Relaxed structures: amorphous Si83La12Ti5 oxide

A learned potential made each cell by melting and quenching, and DFT then relaxed it at 0 K.

A cell of the glass, with its volume free (La4O66Si28Ti2), relaxed in r2SCAN+rVV10:
100
Lattice="11.1285 0 0 0 11.1285 0 0 0 11.1285" pbc="T T T"
Si 6.683 8.992 0.178
O 10.34 9.595 0.318
Si 3.052 1.05 0.36
O 1.445 8.102 0.543
O 1.828 11.099 0.528
Si 10.253 3.239 0.593
O 10.117 6.955 0.912
O 5.584 3.243 0.969
O 5.043 6.114 1.004
O 7.964 8.314 1.011
Si 9.588 8.462 1.182
O 6.07 9.868 1.337
La 6.002 1.065 1.496
O 9.239 2.361 1.508
O 11.008 4.389 1.453
O 3.393 1.426 1.921
Si 10.623 5.859 2.022
Si 1.716 7.822 2.144
O 8.066 0.158 2.414
O 3.272 7.578 2.394
Si 4.559 6.543 2.506
Si 9.28 1.181 2.624
O 0.863 6.535 2.597
O 10.689 0.348 2.714
O 1.296 9.276 2.707
O 9.849 8.983 2.767
O 9.418 5.754 3.07
O 3.988 5.233 3.278
Si 11.089 9.998 3.278
O 5.551 7.473 3.378
Si 3.692 1.135 3.539
La 7.186 9.275 3.497
O 4.95 0.129 3.567
O 8.977 2.017 3.976
O 4.148 2.626 4.038
O 2.366 0.604 4.309
Si 4.26 4.173 4.482
Si 9.131 6.316 4.585
O 8.268 7.663 4.609
O 0.311 10.165 4.853
O 5.742 4.58 4.971
O 10.623 6.415 5.191
O 1.892 7.611 5.18
La 3.995 8.338 5.246
O 8.355 5.099 5.322
O 7.733 0.255 5.537
Si 8.44 1.754 5.456
Si 1.626 10.921 5.537
O 3.245 4.408 5.708
O 7.31 2.805 5.906
Si 7.038 4.405 5.894
Si 0.737 6.953 6.059
O 0.881 3.353 6.191
O 2.735 10.048 6.324
O 9.738 1.809 6.389
O 0.995 0.794 6.614
O 5.648 10.027 6.636
Si 2.056 4.316 6.795
Si 0.118 2.106 6.861
O 4.968 7.127 6.861
Si 7.07 10.715 6.889
O 1.403 5.767 6.962
O 0.027 7.844 7.244
O 6.741 5.092 7.365
O 8.19 9.675 7.438
Si 5.967 6.455 7.898
O 6.919 0.728 8.053
O 3.586 1.437 8.174
O 8.237 3.031 8.349
O 2.581 3.844 8.251
O 9.619 5.801 8.311
O 0.019 2.403 8.446
O 7.174 7.437 8.395
La 3.997 10.504 8.448
Si 10.518 7.12 8.545
Si 8.073 8.73 8.735
Si 7.819 1.635 9.055
Si 3.414 2.739 9.107
Ti 8.509 4.597 9.181
O 9.53 8.236 9.224
O 5.198 6.032 9.256
O 0.436 11.127 9.391
O 4.848 3.385 9.491
O 2.111 9.003 9.52
O 9.183 0.938 9.562
Si 10.754 1.38 9.617
O 0.606 6.778 9.58
O 7.37 9.595 9.949
Si 1.873 7.528 10.19
O 6.901 1.985 10.346
O 7.041 4.66 10.259
O 3.148 6.637 10.447
O 2.672 2.319 10.526
O 9.557 4.038 10.519
Si 6.032 3.423 10.594
Si 4.754 6.687 10.642
O 5.435 8.16 10.661
Ti 0.859 9.988 10.697
O 4.325 0.323 10.808
O 0.02 2.078 11.026

A cell of the glass, with its volume free (La4O66Si28Ti2), relaxed in r2SCAN+rVV10:
100
Lattice="11.3336 0 0 0 11.3336 0 0 0 11.3336" pbc="T T T"
O 10.442 7.133 0.061
Si 1.363 9.924 0.231
La 8.285 10.678 0.231
O 2.122 2.629 0.27
La 1.389 4.678 0.269
Ti 6.704 7.02 0.349
Si 4.942 0.537 0.359
O 6.335 1.414 0.397
Ti 3.255 7.447 0.589
O 5.043 7.871 0.869
O 2.679 9.214 0.87
O 8.363 2.986 1.085
Si 9.637 4.006 1.128
O 5.703 3.778 1.291
O 3.773 5.608 1.343
O 8.183 7.894 1.276
Si 6.808 2.629 1.391
Si 9.568 6.972 1.417
O 0.223 9.997 1.433
O 8.989 5.461 1.485
O 1.59 6.859 1.494
O 4.276 0.477 1.816
Si 5.089 5.056 2.088
O 6.27 6.183 2.089
O 10.754 3.708 2.373
O 6.918 10.677 2.541
O 10.566 7.209 2.671
O 6.74 2.001 2.872
Si 0.876 7.134 2.941
O 2.032 11.112 2.933
Si 0.85 10.039 2.954
O 9.002 0.584 3.151
La 6.146 8.586 3.204
Si 3.637 11.129 3.162
Si 7.377 0.621 3.41
O 1.336 8.599 3.464
O 4.273 9.71 3.522
O 4.761 4.611 3.634
Si 10.494 3.296 3.919
O 1.332 6.084 4.041
O 11.043 10.477 3.984
O 8.886 3.526 4.084
O 10.961 1.783 4.245
Si 10.135 0.394 4.314
O 3.811 0.833 4.39
O 7.745 8.505 4.797
O 7.121 0.731 5
O 7.943 5.888 4.996
Si 5.094 4.141 5.138
O 11.193 4.125 5.155
Si 8.095 4.306 5.263
O 6.619 3.7 5.377
O 4.169 2.976 5.685
O 9.479 0.082 5.76
Si 7.871 7.315 5.825
Si 3.697 1.433 5.862
O 4.715 5.457 6.089
La 2.001 5.871 6.198
Si 8.014 0.45 6.336
O 2.205 1.539 6.501
O 8.993 4.027 6.596
Si 10.608 3.977 6.693
O 6.495 7.269 6.738
O 9.151 7.294 6.816
O 4.631 0.561 6.853
O 7.078 10.713 7.116
Si 5.585 6.091 7.35
O 8.238 1.652 7.402
O 11.276 2.712 7.423
O 10.993 5.431 7.363
O 2.161 4.037 7.495
Si 1.588 2.546 7.644
O 2.266 7.464 7.818
Si 5.736 11.301 7.857
O 6.508 4.948 7.998
Si 9.881 6.486 8
O 4.587 6.572 8.491
O 5.176 10.022 8.647
O 10.748 7.512 8.844
O 6.201 1.155 8.864
O 8.863 5.664 8.934
Si 7.74 1.733 8.973
O 1.86 1.869 9.084
Si 3.22 7.255 9.054
Si 7.511 4.845 9.274
O 7.75 3.276 9.488
O 8.568 0.821 9.983
O 3.832 8.477 10.02
Si 5.285 9.263 10.061
Si 10.673 8.288 10.25
O 6.586 8.313 10.273
O 2.641 6.429 10.356
O 0.814 8.938 10.411
O 9.53 9.376 10.376
O 3.929 1.05 10.56
Si 2.337 1.435 10.573
O 6.886 5.567 10.605
O 1.569 0.064 10.977
O 10.576 4.058 11.19
O 5.525 10.41 11.216

A cell of the glass, with its volume free (La4O66Si29Ti), relaxed in r2SCAN+rVV10:
100
Lattice="11.393 0 0 0 11.393 0 0 0 11.393" pbc="T T T"
La 5.795 7.17 0.243
O 6.493 2.656 0.277
O 0.097 0.957 0.472
O 6.529 9.866 0.524
Si 9.762 6.986 0.578
O 3.696 2.548 0.677
O 1.256 5.764 0.799
O 3.955 5.951 0.849
O 7.816 0.643 1.081
O 9.725 5.493 1.186
Si 7.513 2.2 1.45
O 8.798 3.139 1.541
Si 2.632 5.737 1.689
Si 7.329 10.564 1.718
O 10.203 7.944 1.795
Si 0.512 0.901 1.991
Si 3.096 2.799 2.129
Si 9.194 4.505 2.34
O 2.003 1.582 2.368
O 2.502 4.245 2.38
O 6.362 7.287 2.412
O 8.626 9.876 2.356
O 0.604 10.749 2.413
O 10.865 1.66 2.942
O 6.764 2.273 2.86
O 2.528 6.796 2.907
O 7.904 5.197 3.028
Si 9.455 8.668 3.034
O 6.379 10.973 2.97
O 4.19 2.544 3.355
O 10.281 4.09 3.485
Si 7.276 6.651 3.528
O 8.53 7.646 3.861
O 1.866 9.151 3.852
Si 0.526 10.073 3.908
Si 5.703 2.494 4.023
O 10.554 9.24 4.062
Si 10.757 2.69 4.179
Si 2.506 7.712 4.212
La 2.882 0.553 4.643
Si 6.555 11.169 4.567
O 3.999 8.057 4.747
O 5.563 1.081 4.874
O 6.24 3.704 4.909
O 0.775 2.795 4.972
O 6.535 6.263 4.95
O 0.796 11.208 4.994
O 8.008 0.162 5.13
O 9.698 2.125 5.243
O 6.05 9.785 5.173
O 1.564 7.03 5.33
Si 7.057 4.918 5.681
O 8.708 5.138 5.742
Si 4.69 9.117 5.761
O 2.185 4.583 6.111
O 3.719 10.373 6.076
Si 8.842 1.115 6.159
Si 1.618 3.085 6.356
O 2.699 1.889 6.477
Si 1.41 5.957 6.516
O 11.196 5.656 6.721
O 7.827 2.091 6.977
O 5.202 8.292 7.04
Si 9.635 5.41 7.086
O 9.71 0.204 7.191
O 6.775 4.528 7.247
O 0.744 3.155 7.716
O 2.203 6.473 7.816
Si 7.81 3.419 7.899
O 9.308 4.068 7.981
O 9.095 6.649 8.005
O 2.369 9.061 8.298
La 2.835 11.235 8.305
Si 5.326 8.58 8.611
Si 9.144 10.938 8.592
O 7.562 11.123 8.578
O 9.447 9.333 8.8
Si 2.677 7.622 8.859
O 4.95 10.067 9.084
O 6.804 8.124 9.163
O 7.226 3.014 9.345
Si 0.802 3.473 9.305
O 4.286 7.508 9.312
Ti 8.604 7.827 9.281
O 0.991 0.356 9.441
O 0.581 5.028 9.659
O 4.156 1.23 9.849
O 9.767 0.304 9.9
O 2.266 3.095 9.888
O 11.041 2.6 9.997
O 4.804 3.782 10.042
O 1.94 7.286 10.246
La 6.278 0.233 10.254
Si 11.197 0.998 10.268
Si 3.705 2.66 10.435
Si 6.363 3.826 10.496
Si 0.843 6.228 10.708
O 10.824 7.032 10.755
O 6.856 5.259 10.894
O 8.45 7.517 11.162

A cell of the glass, with its volume free (La4O66Si28Ti2), relaxed in r2SCAN+rVV10:
100
Lattice="11.1451 0 0 0 11.1451 0 0 0 11.1451" pbc="T T T"
O 5.925 10.934 0.11
O 1.775 4.767 0.24
O 1.379 8.017 0.194
O 3.803 9.156 0.217
O 3.696 6.576 0.366
Si 1.612 1.366 0.531
O 10.474 3.951 0.52
Si 3.359 5.011 0.479
Si 7.638 8.41 0.56
Si 2.876 7.919 0.756
Si 5.112 9.81 0.888
O 8.517 9.663 1.038
La 10.82 9.456 1.136
O 8.37 7.057 1.165
Si 0.746 4.067 1.26
O 6.172 8.609 1.269
Si 7.677 3.484 1.432
O 2.398 0.266 1.452
O 1.191 2.539 1.576
O 6.118 3.849 1.639
O 7.887 1.91 1.682
O 3.662 4.537 2.018
O 4.375 1.965 2.082
O 8.476 4.608 2.296
O 4.702 10.527 2.349
O 2.775 8.05 2.374
Si 3.614 0.599 2.498
Si 4.79 3.491 2.486
O 0.644 4.97 2.566
Si 8.463 6.208 2.567
La 7.448 11.102 2.904
O 9.672 10.513 3.176
O 9.879 6.571 3.31
O 7.164 6.633 3.438
O 0.721 9.356 3.477
Si 1.973 8.32 3.736
Si 0.126 5.854 3.805
O 3.011 0.747 3.968
O 5.007 3.605 4.087
O 1.238 6.965 4.202
Si 10.801 10.342 4.299
O 0.386 0.618 4.458
O 6.365 1.318 4.513
O 5.612 8.616 4.59
O 2.959 9.114 4.702
O 1.699 2.863 4.839
Si 6.77 7.463 4.77
Si 1.801 1.258 4.922
O 11.126 4.862 5.058
Si 5.583 2.592 5.207
O 8.151 8.215 5.158
O 7.994 10.794 5.47
Si 4.314 9.009 5.574
O 10.276 9.66 5.689
Si 1.087 3.973 5.858
O 6.272 6.456 5.921
O 6.837 3.035 6.145
Si 8.689 9.445 6.061
O 4.433 2.047 6.228
Ti 7.553 1.312 6.32
O 2.037 0.735 6.4
O 2.27 4.906 6.419
O 4.641 10.359 6.375
O 4.018 7.69 6.477
O 9.176 1.812 6.967
O 0.314 3.189 7.047
Si 5.208 6.794 7.116
O 9.179 4.458 7.305
Ti 4.614 0.726 7.486
O 10.537 6.811 7.498
O 1.644 9.46 7.505
Si 9.956 3.07 7.606
O 4.612 5.403 7.643
O 8.264 9.153 7.614
O 6.564 0.687 7.707
Si 1.8 11.012 7.744
Si 3.03 4.992 7.868
Si 9.418 5.867 8.072
O 7.982 6.574 8.172
O 5.88 7.874 8.156
O 2.957 3.462 8.425
O 3.2 0.197 8.528
O 0.489 0.505 8.506
Si 7.451 8.041 8.519
O 2.382 6.049 8.846
La 0.961 7.789 8.811
O 4.949 1.937 9.208
O 9.941 2.952 9.245
Si 10.667 0.007 9.701
O 9.149 0.458 9.71
Si 3.679 2.799 9.7
O 9.746 5.508 9.674
O 10.76 9.557 9.969
La 7.138 1.287 10.071
O 7.573 8.36 10.095
Si 9.566 4.064 10.363
O 2.561 1.958 10.542
O 4.202 4.039 10.644
O 8.053 3.704 10.952
O 0.29 0.57 11.134

A cell of the glass, with its volume free (La4O66Si28Ti2), relaxed in r2SCAN+rVV10:
100
Lattice="11.4047 0 0 0 11.4047 0 0 0 11.4047" pbc="T T T"
Si 10.833 9.933 0.207
Ti 7.963 10.916 0.291
Si 3.043 0.189 0.371
O 9.258 9.626 0.356
O 6.374 1.122 0.644
O 11.13 0.007 0.744
Si 0.935 7.46 0.702
La 7.462 3.676 0.781
Si 5.537 6.449 0.773
O 5.129 7.99 0.772
O 11.199 6.266 0.908
O 4.104 10.452 0.888
O 0.337 8.89 1.091
O 4.258 5.602 1.319
O 2.13 0.907 1.531
O 2.184 7.046 1.614
Si 0.572 0.677 1.933
O 6.674 5.956 1.86
O 7.835 11.255 2.097
Si 6.656 0.976 2.293
O 11.156 2.05 2.259
O 9.09 5.808 2.433
Si 10.7 5.947 2.453
Si 3.209 6.093 2.455
O 7.164 2.432 2.687
O 11.367 4.543 2.815
O 5.342 0.438 3.044
Si 7.65 6.07 3.161
O 0.585 11.088 3.195
O 2.519 4.888 3.344
O 11.189 7.172 3.355
Si 11.042 3.104 3.485
O 7.517 7.523 3.767
O 5.558 9.312 3.757
O 3.762 6.801 3.853
O 3.144 10.593 3.891
O 9.565 3.339 4.107
Si 4.76 10.723 4.086
O 7.407 4.837 4.19
Si 1.595 10.579 4.355
O 0.644 2.597 4.627
Si 6.689 8.594 4.655
O 1.174 9.056 4.685
Si 2.807 5.738 4.777
Si 0.425 7.65 4.779
Si 8.421 3.907 5.093
O 7.811 9.635 5.23
O 1.459 6.51 5.258
O 1.264 0.159 5.605
O 5.13 11.134 5.568
O 10.577 7.734 5.774
Si 0.501 1.579 5.908
O 6.103 7.78 5.941
O 7.901 2.621 5.978
O 3.363 4.96 6.046
O 10.285 1.308 6.082
O 8.956 4.898 6.249
Si 8.047 10.114 6.756
O 8.003 0.313 6.901
Si 8.926 1.65 6.86
O 1.091 2.235 7.201
Si 10.023 8.059 7.245
La 5.485 1.008 7.331
O 9.472 9.587 7.309
Si 5.801 8.36 7.428
O 4.258 8.779 7.475
O 8.754 7.117 7.553
O 6.767 9.669 7.651
Ti 3.367 4.318 7.849
Si 8.786 5.495 7.757
O 3.917 2.658 7.854
O 3.593 11.217 8.216
O 11.201 7.785 8.305
O 9.094 2.162 8.374
O 7.392 5.076 8.511
O 10.076 5.117 8.601
O 6.164 7.365 8.629
O 1.985 9.116 8.573
Si 3.507 9.672 8.618
O 4.702 5.225 8.687
La 2.049 1.476 9.078
O 2.023 4.193 9.051
Si 6.098 5.843 9.142
Si 0.734 8.551 9.362
O 5.975 0.879 9.504
Si 9.619 2.044 9.95
O 11.245 2.141 9.934
O 4.247 9.21 9.997
La 0.041 4.563 10.138
O 11.223 9.678 10.06
O 1.185 7.411 10.491
O 8.854 0.785 10.645
O 2.101 11.075 10.617
Si 5.482 1.7 10.76
O 5.826 3.263 10.774
O 9.25 3.411 10.787
O 6.204 5.93 10.795
O 3.898 1.458 11.131
O 6.528 9.922 11.192
Si 5.01 9.428 11.396

A cell of the glass, with its volume free (La4O66Si28Ti2), relaxed in r2SCAN+rVV10:
100
Lattice="11.3714 0 0 0 11.3714 0 0 0 11.3714" pbc="T T T"
Si 2.264 11.201 0
O 6.815 8.27 0.557
Ti 9.131 2.603 0.728
O 3.992 2.908 0.783
O 3.543 0.262 0.896
Si 7.64 6.936 1.015
O 0.978 10.925 0.972
Si 11.211 4.969 1.124
O 9.802 4.217 1.3
O 9.119 7.516 1.292
O 1.027 3.924 1.437
Si 3.802 1.606 1.761
O 2.105 8.672 1.784
O 8.948 1.356 1.974
O 11.313 6.302 2.057
Si 1.009 9.738 2.097
O 10.852 9.091 2.183
O 7.222 6.16 2.36
Si 10.314 7.53 2.359
O 2.426 1.934 2.577
O 4.835 7.116 2.671
O 5.012 1.349 2.797
Si 1.687 3.349 2.786
La 8.86 10.862 3.083
O 2.705 4.476 3.307
Si 5.965 6.282 3.378
O 4.375 10.211 3.476
O 1.245 10.346 3.642
La 3.272 8.293 3.728
Si 5.297 0.056 3.825
O 0.445 3.076 3.784
O 5.367 4.809 3.776
O 6.888 11.076 3.765
O 9.788 7.451 3.903
O 10.807 0.597 4.442
Si 3.875 4.687 4.42
O 0.994 7.577 4.623
Si 11.001 2.203 4.829
O 6.546 6.975 4.755
O 9.504 2.778 4.877
O 6.84 2.518 5.044
Si 0.354 10.668 4.955
Si 10.851 7.803 5.111
O 10.642 9.48 5.238
O 3.885 3.318 5.305
O 3.486 5.994 5.269
O 4.945 0.583 5.369
Si 8.245 2.5 5.842
Ti 5.233 2.272 5.862
O 0.413 2.278 6.241
O 2.933 8.87 6.161
O 1.081 11.151 6.31
Si 6.448 7.029 6.356
O 8.487 1.027 6.537
O 10.753 6.936 6.477
La 1.881 6.745 6.699
O 8.176 3.795 6.844
O 5.281 8.024 6.837
O 6.147 5.539 6.939
O 7.847 7.567 6.987
Si 0.978 1.121 7.243
Si 4.012 8.887 7.327
O 5.739 2.981 7.52
Si 6.774 4.212 7.603
O 2.456 1.497 7.789
Si 8.152 0.193 7.923
O 8.509 9.98 7.898
O 4.49 10.225 8.053
O 6.572 0.325 8.176
La 10.03 5.598 8.441
Si 8.204 8.423 8.358
O 11.351 0.954 8.492
O 3.176 8.072 8.523
O 10.247 3.363 8.736
O 1.195 5.685 8.717
O 8.88 0.994 9.105
O 7.356 4.584 9.067
O 9.393 7.674 9.098
Si 5.368 11.126 9.062
Si 3.029 1.687 9.298
Si 10.246 1.876 9.301
O 6.832 8.309 9.26
O 4.45 0.976 9.51
O 3.325 3.238 9.568
Si 3.042 8.402 10.147
Si 1.527 5.888 10.287
O 1.972 1.082 10.375
O 2.636 9.938 10.423
O 5.86 10.35 10.41
Si 6.935 4.503 10.644
O 1.832 7.451 10.599
Si 6.017 8.733 10.596
O 5.328 4.598 10.73
O 4.533 8.086 10.693
O 10.351 1.935 10.934
Si 3.856 3.958 10.925
O 2.765 5.146 11.039
O 0.078 5.469 10.955
O 7.632 5.858 11.188
O 7.558 3.172 11.306
